Relaxed crystal structures

Mg2HfV (I4/mmm), relaxed in r2SCAN:
{"group": "I4/mmm", "cell": {"a": 4.619, "c": 15.111}, "sites": [["Mg", "4d", 0, 0.5, 0.25], ["Mg", "4e", 0, 0, 0.1162], ["Hf", "4e", 0, 0, 0.3954], ["V", "4c", 0, 0.5, 0]]}

Mg2HfV (P4/nmm), relaxed in r2SCAN:
{"group": "P4/nmm", "origin": 2, "cell": {"a": 3.071, "c": 17.028}, "sites": [["V", "2c", 0.25, 0.25, 0.0372], ["Hf", "2c", 0.25, 0.25, 0.8548], ["Mg", "2c", 0.25, 0.25, 0.2907], ["Mg", "2c", 0.25, 0.25, 0.5694]]}

MgHf (P4/nmm), no spin, relaxed in r2SCAN:
{"group": "P4/nmm", "origin": 2, "cell": {"a": 3.056, "c": 9.624}, "sites": [["Hf", "2c", 0.25, 0.25, 0.1114], ["Mg", "2c", 0.25, 0.25, 0.6263]]}

Mg2HfV (P4/nmm), relaxed in r2SCAN:
{"group": "P4/nmm", "origin": 2, "cell": {"a": 3.051, "c": 103.609}, "sites": [["V", "2c", 0.25, 0.25, 0.0074], ["V", "2c", 0.25, 0.25, 0.9785], ["V", "2c", 0.25, 0.25, 0.0356], ["V", "2c", 0.25, 0.25, 0.9497], ["V", "2c", 0.25, 0.25, 0.0642], ["V", "2c", 0.25, 0.25, 0.9217], ["Hf", "2c", 0.25, 0.25, 0.0967], ["Mg", "2c", 0.25, 0.25, 0.8794], ["Mg", "2c", 0.25, 0.25, 0.1438], ["Mg", "2c", 0.25, 0.25, 0.8333], ["Mg", "2c", 0.25, 0.25, 0.1898], ["Hf", "2c", 0.25, 0.25, 0.7862], ["Hf", "2c", 0.25, 0.25, 0.2346], ["Mg", "2c", 0.25, 0.25, 0.7414], ["Mg", "2c", 0.25, 0.25, 0.2817], ["Mg", "2c", 0.25, 0.25, 0.6954], ["Mg", "2c", 0.25, 0.25, 0.3277], ["Hf", "2c", 0.25, 0.25, 0.6483], ["Hf", "2c", 0.25, 0.25, 0.3725], ["Mg", "2c", 0.25, 0.25, 0.6035], ["Mg", "2c", 0.25, 0.25, 0.4196], ["Mg", "2c", 0.25, 0.25, 0.5575], ["Mg", "2c", 0.25, 0.25, 0.4656], ["Hf", "2c", 0.25, 0.25, 0.5104]]}

Mg2HfV (P4/m), relaxed in r2SCAN:
{"group": "P4/m", "cell": {"a": 11.001, "c": 3.322}, "sites": [["V", "1a", 0, 0, 0], ["V", "4k", 0.1627, 0.0846, 0.5], ["Hf", "4j", 0.0896, 0.2814, 0], ["Hf", "1c", 0.5, 0.5, 0], ["Mg", "4j", 0.3715, 0.1959, 0], ["Mg", "4k", 0.2882, 0.4111, 0.5], ["Mg", "2f", 0, 0.5, 0.5]]}

Mg2HfV (P4/nmm), relaxed in r2SCAN:
{"group": "P4/nmm", "origin": 2, "cell": {"a": 3.076, "c": 102.457}, "sites": [["V", "2c", 0.25, 0.25, 0.0074], ["V", "2c", 0.25, 0.25, 0.9784], ["V", "2c", 0.25, 0.25, 0.0357], ["V", "2c", 0.25, 0.25, 0.9498], ["V", "2c", 0.25, 0.25, 0.0644], ["V", "2c", 0.25, 0.25, 0.9218], ["Hf", "2c", 0.25, 0.25, 0.0977], ["Hf", "2c", 0.25, 0.25, 0.8811], ["Mg", "2c", 0.25, 0.25, 0.1427], ["Mg", "2c", 0.25, 0.25, 0.8341], ["Mg", "2c", 0.25, 0.25, 0.1889], ["Mg", "2c", 0.25, 0.25, 0.788], ["Hf", "2c", 0.25, 0.25, 0.2362], ["Hf", "2c", 0.25, 0.25, 0.7429], ["Mg", "2c", 0.25, 0.25, 0.2813], ["Mg", "2c", 0.25, 0.25, 0.6956], ["Mg", "2c", 0.25, 0.25, 0.3274], ["Mg", "2c", 0.25, 0.25, 0.6495], ["Hf", "2c", 0.25, 0.25, 0.3747], ["Hf", "2c", 0.25, 0.25, 0.6044], ["Mg", "2c", 0.25, 0.25, 0.4197], ["Mg", "2c", 0.25, 0.25, 0.5573], ["Mg", "2c", 0.25, 0.25, 0.4656], ["Mg", "2c", 0.25, 0.25, 0.5115]]}
